Relaxed crystal structures

TlSbO3 (P6322), relaxed in r2SCAN+rVV10:
{"group": "P6_322", "cell": {"a": 5.323, "c": 14.025}, "sites": [["Tl", "4f", "1/3", "2/3", -0.0625], ["Sb", "2b", 0, 0, 0.25], ["Sb", "2c", "1/3", "2/3", 0.25], ["O", "12i", 0.0478, 0.3333, 0.171]]}

TlCa2SbO6 (P21/c), relaxed in r2SCAN+rVV10:
{"group": "P2_1/n", "cell": {"a": 5.555, "b": 5.805, "c": 7.989, "beta": 89.5}, "sites": [["Ca", "4e", 0.9828, 0.0591, 0.2464], ["Tl", "2c", 0, 0.5, 0], ["Sb", "2b", 0.5, 0, 0], ["O", "4e", 0.1191, 0.4448, 0.2674], ["O", "4e", 0.6735, 0.2841, 0.0699], ["O", "4e", 0.2072, 0.1804, -0.0541]]}

TlMg2SbO6 (R3), relaxed in r2SCAN+rVV10:
{"group": "R3", "cell": {"a": 5.297, "c": 14.174}, "sites": [["Sb", "3a", 0, 0, 0], ["Tl", "3a", 0, 0, 0.5179], ["Mg", "3a", 0, 0, 0.3027], ["Mg", "3a", 0, 0, 0.7923], ["O", "9b", 0.0192, 0.3415, 0.0626], ["O", "9b", 0.601, 0.9657, 0.5703]]}

TlMg2SbO6 (R3), relaxed in r2SCAN+rVV10:
{"group": "R3", "cell": {"a": 5.34, "c": 13.845}, "sites": [["Tl", "3a", 0, 0, 0.158], ["Sb", "3a", 0, 0, 0.8858], ["Mg", "3a", 0, 0, 0.3819], ["Mg", "3a", 0, 0, 0.6728], ["O", "9b", 0.3312, 0.0301, 0.288], ["O", "9b", 0.7386, 0.0387, 0.7872]]}

LiTlGaSbO6 (R3), relaxed in r2SCAN+rVV10:
{"group": "R3", "cell": {"a": 5.291, "c": 13.493}, "sites": [["Tl", "3a", 0, 0, 0.158], ["Sb", "3a", 0, 0, 0.8932], ["Ga", "3a", 0, 0, 0.3861], ["Li", "3a", 0, 0, 0.6717], ["O", "9b", 0.3225, 0.0416, 0.2981], ["O", "9b", 0.7378, 0.0563, 0.7962]]}

TlSbTeO6 (Imma), relaxed in r2SCAN+rVV10:
{"group": "Imma", "cell": {"a": 7.192, "b": 7.144, "c": 10.152}, "sites": [["Tl", "4e", 0, 0.25, 0.6355], ["Sb", "4a", 0, 0, 0], ["Te", "4c", 0.25, 0.25, 0.25], ["O", "4e", 0, 0.25, 0.924], ["O", "4e", 0, 0.25, 0.3199], ["O", "16j", 0.2013, 0.0555, 0.1269]]}

TlMg2SbO6 (P-1), relaxed in r2SCAN+rVV10:
{"group": "P-1", "cell": {"a": 6.463, "b": 6.272, "c": 6.011, "alpha": 88.21, "beta": 93.33, "gamma": 89.15}, "sites": [["Sb", "1a", 0, 0, 0], ["Sb", "1h", 0.5, 0.5, 0.5], ["Tl", "2i", 0.2534, 0.4279, 0.9465], ["Mg", "2i", 0.9899, 0.2519, 0.448], ["Mg", "2i", 0.4305, 0.9495, 0.2591], ["O", "2i", 0.4257, 0.6161, 0.1883], ["O", "2i", 0.1995, 0.4682, 0.5663], ["O", "2i", 0.5122, 0.2054, 0.4215], ["O", "2i", 0.2942, 0.0696, 0.9445], ["O", "2i", 0.9727, 0.298, 0.1068], ["O", "2i", 0.1011, 0.9413, 0.3108]]}

TlMg2SbO6 (R-3), relaxed in r2SCAN+rVV10:
{"group": "R-3", "cell": {"a": 5.341, "c": 27.973}, "sites": [["Tl", "6c", 0, 0, 0.0674], ["Sb", "6c", 0, 0, 0.427], ["Mg", "6c", 0, 0, 0.1763], ["Mg", "6c", 0, 0, 0.3212], ["O", "18f", 0.6729, 0.9802, 0.126], ["O", "18f", 0.5984, 0.6377, 0.0432]]}
